Relaxed point defects in Zr2TiO6 (P42/mnm)

Each is one defect in a periodic cell, named by the atoms that it adds and removes. Nearby atoms may have rearranged, and its site needn't be the most stable one. Unless it was free, the lattice is the bulk crystal's, which may come from another functional.

Fe in place of one Zr atom (FeO96Ti16Zr31, charge -1, atomic moments summing to 4.8 μB), loosely relaxed in r2SCAN:
144
Lattice="0 9.5525 -9.4725 9.5525 0 -9.4725 -9.5525 0 -9.4725" pbc="T T T"
O -1.444 8.109 -25.163
Ti -2.353 7.2 -23.717
Ti 2.351 7.202 -23.699
O 0.982 8.571 -23.742
O 1.471 6.264 -22.195
O -1.476 8.077 -22.196
O 3.29 8.082 -22.195
Zr -0.001 4.781 -22.101
Zr -2.4 7.154 -20.551
Zr 2.384 7.169 -20.539
O 0.906 8.648 -20.476
O 0.914 3.874 -20.443
O -0.914 5.681 -20.443
O 3.865 5.687 -20.439
O -3.872 8.64 -20.443
O 5.68 8.641 -20.443
O 1.406 6.189 -18.952
O -1.408 8.145 -18.961
O 3.365 8.147 -18.952
Ti -0.002 0.001 -18.866
O -1.402 3.364 -18.942
O 3.361 3.361 -18.926
Ti -4.777 4.778 -18.931
Ti -0.001 4.775 -18.949
O -3.365 6.189 -18.949
O 6.191 6.193 -18.927
O -6.189 8.151 -18.942
O -3.863 3.864 -17.46
O 0.902 3.862 -17.454
O -5.69 5.69 -17.46
O -0.904 5.693 -17.458
O 3.863 5.689 -17.451
O 0.907 8.647 -17.461
O -3.86 8.651 -17.458
O 5.692 8.652 -17.454
O -0.893 0.894 -17.395
Zr -2.363 2.363 -17.351
Zr -7.19 7.191 -17.351
Zr -2.384 7.17 -17.376
Zr 2.383 7.17 -17.37
O -8.659 8.661 -17.394
Zr 2.342 2.343 -17.342
Zr 7.209 7.21 -17.343
Fe 0.002 -0.001 -15.796
Zr -4.776 4.777 -15.795
Zr -0.002 4.776 -15.799
Zr 4.776 4.777 -15.8
O 1.443 1.445 -15.69
O -3.316 1.492 -15.708
O -6.262 3.291 -15.71
O -1.491 3.316 -15.708
O 3.284 3.285 -15.714
O -8.062 6.237 -15.708
O -3.291 6.264 -15.71
O 1.474 6.261 -15.708
O 6.268 6.269 -15.714
O -6.237 8.062 -15.708
O -1.478 8.075 -15.707
O 3.292 8.079 -15.708
O -0.983 0.983 -14.268
O 3.799 0.971 -14.216
Ti -2.349 2.35 -14.226
Ti 2.354 2.355 -14.245
O -3.806 3.807 -14.211
O 0.97 3.801 -14.215
O 5.756 3.797 -14.22
O -5.748 5.748 -14.211
O -0.977 5.759 -14.21
O 3.796 5.757 -14.22
O 8.582 5.753 -14.216
Ti -2.386 7.168 -14.209
Ti 2.383 7.17 -14.21
O -3.794 8.578 -14.21
O 0.978 8.576 -14.205
O 5.753 8.583 -14.216
Zr 0.002 0 -12.719
O -3.29 1.472 -12.723
O 1.476 1.477 -12.723
O 6.255 1.479 -12.717
O -6.259 3.294 -12.717
O -1.471 3.29 -12.723
O 3.298 3.298 -12.725
O 8.074 3.297 -12.717
O -3.294 6.26 -12.717
O 1.478 6.256 -12.717
O 6.255 6.256 -12.724
O -1.48 8.073 -12.711
O 3.297 8.075 -12.717
Zr -4.773 0 -12.628
Zr 4.772 0.002 -12.629
Zr -4.776 4.776 -12.645
Zr 0 4.773 -12.628
Zr 4.777 4.778 -12.623
Zr -2.384 2.384 -11.067
Zr 2.399 2.4 -11.078
Zr 7.169 2.384 -11.053
Zr 2.382 7.17 -11.053
O -5.681 0.914 -10.971
O -0.906 0.906 -11.004
O 3.871 0.914 -10.97
O 8.639 0.914 -10.952
Zr -7.152 2.402 -11.046
O -3.866 3.867 -10.967
O 0.913 3.873 -10.971
O 5.688 3.866 -10.97
O -0.914 5.681 -10.971
O 3.864 5.688 -10.97
Zr -2.401 7.152 -11.046
O 0.914 8.64 -10.952
Ti -4.778 0 -9.477
Ti -0.001 0.001 -9.519
Ti 4.778 0.002 -9.476
O -8.149 1.406 -9.486
O -3.365 1.407 -9.48
O 1.407 1.409 -9.489
O 6.189 1.403 -9.469
O -1.406 3.365 -9.48
O 3.364 3.365 -9.477
Ti -4.777 4.776 -9.477
Ti 0.001 4.779 -9.476
O 1.402 6.191 -9.469
O -1.404 8.149 -9.486
O -5.692 0.902 -7.982
O -0.908 0.907 -7.989
O 3.859 0.904 -7.985
O -3.864 3.865 -7.978
O 0.903 3.861 -7.985
O -0.902 5.692 -7.981
Zr -2.384 2.384 -7.897
Zr 2.384 2.385 -7.903
Zr -4.777 0 -6.326
Zr 0 0.001 -6.322
Zr 4.777 0.002 -6.326
Zr 0.001 4.778 -6.326
O -3.293 1.475 -6.235
O 1.477 1.479 -6.234
O -1.474 3.292 -6.235
O -0.978 0.979 -4.732
O 3.794 0.976 -4.738
Ti -2.383 2.383 -4.738
Ti 2.385 2.386 -4.736
O 0.976 3.795 -4.738
O 1.479 1.481 -3.238
Zr 0 0.001 -3.116
